Relaxed structures from a DFT study of the reaction CCHCHCCHC* → CCHCHC* + CHC* on Ru(0001) precovered with 9.8 O per nm²

They can include metastable forms and reference structures, such as a clean host or a free molecule. Learned potentials proposed many of the starting structures, and made any amorphous part.

A slab (O10Ru64), relaxed in rev-vdW-DF2 with the first 32 atoms held:
74
Lattice="10.8425 0 0 -5.4212 9.3898 0 0 0 25" pbc="T T F"
Ru 0 1.565 6
Ru 2.711 1.565 6
Ru 5.421 1.565 6
Ru 8.132 1.565 6
Ru -1.355 3.912 6
Ru 1.355 3.912 6
Ru 4.066 3.912 6
Ru 6.777 3.912 6
Ru -2.711 6.26 6
Ru 0 6.26 6
Ru 2.711 6.26 6
Ru 5.421 6.26 6
Ru -4.066 8.607 6
Ru -1.355 8.607 6
Ru 1.355 8.607 6
Ru 4.066 8.607 6
Ru 1.355 0.783 8.138
Ru 4.066 0.783 8.138
Ru 6.777 0.783 8.138
Ru 9.487 0.783 8.138
Ru 0 3.13 8.138
Ru 2.711 3.13 8.138
Ru 5.421 3.13 8.138
Ru 8.132 3.13 8.138
Ru -1.355 5.477 8.138
Ru 1.355 5.477 8.138
Ru 4.066 5.477 8.138
Ru 6.777 5.477 8.138
Ru -2.711 7.825 8.138
Ru 0 7.825 8.138
Ru 2.711 7.825 8.138
Ru 5.421 7.825 8.138
Ru -2.723 6.253 10.249
Ru -1.356 8.621 10.248
Ru -0.016 1.559 10.268
Ru 2.718 1.557 10.253
Ru 5.406 1.556 10.276
Ru 8.14 1.56 10.256
Ru -1.362 3.918 10.297
Ru 1.352 3.929 10.259
Ru 4.05 3.921 10.281
Ru 6.777 3.93 10.276
Ru 0.012 6.253 10.264
Ru 2.695 6.254 10.259
Ru 5.431 6.258 10.254
Ru -4.07 8.61 10.344
Ru 1.347 8.611 10.297
Ru 4.063 8.624 10.268
Ru 5.395 3.145 12.311
Ru 1.347 0.764 12.442
Ru 4.115 0.791 12.418
Ru 6.718 0.789 12.364
Ru -0.02 3.141 12.431
Ru 2.75 3.137 12.416
Ru 8.096 3.177 12.364
Ru -1.385 5.438 12.431
Ru 4.079 5.439 12.416
Ru 6.793 5.43 12.418
Ru -2.729 7.835 12.45
Ru 2.691 7.836 12.431
Ru 5.434 7.84 12.442
Ru 0.018 7.87 12.431
Ru 9.476 0.789 12.472
Ru 1.356 5.477 12.462
O 2.774 1.569 13.64
O 7.98 1.652 13.612
O 5.449 6.202 13.64
O -0.023 6.273 13.641
O -0.008 1.588 13.675
O 1.369 3.895 13.653
O -2.729 6.212 13.674
O 2.733 6.257 13.653
O -1.324 8.647 13.674
O 4.042 8.602 13.675
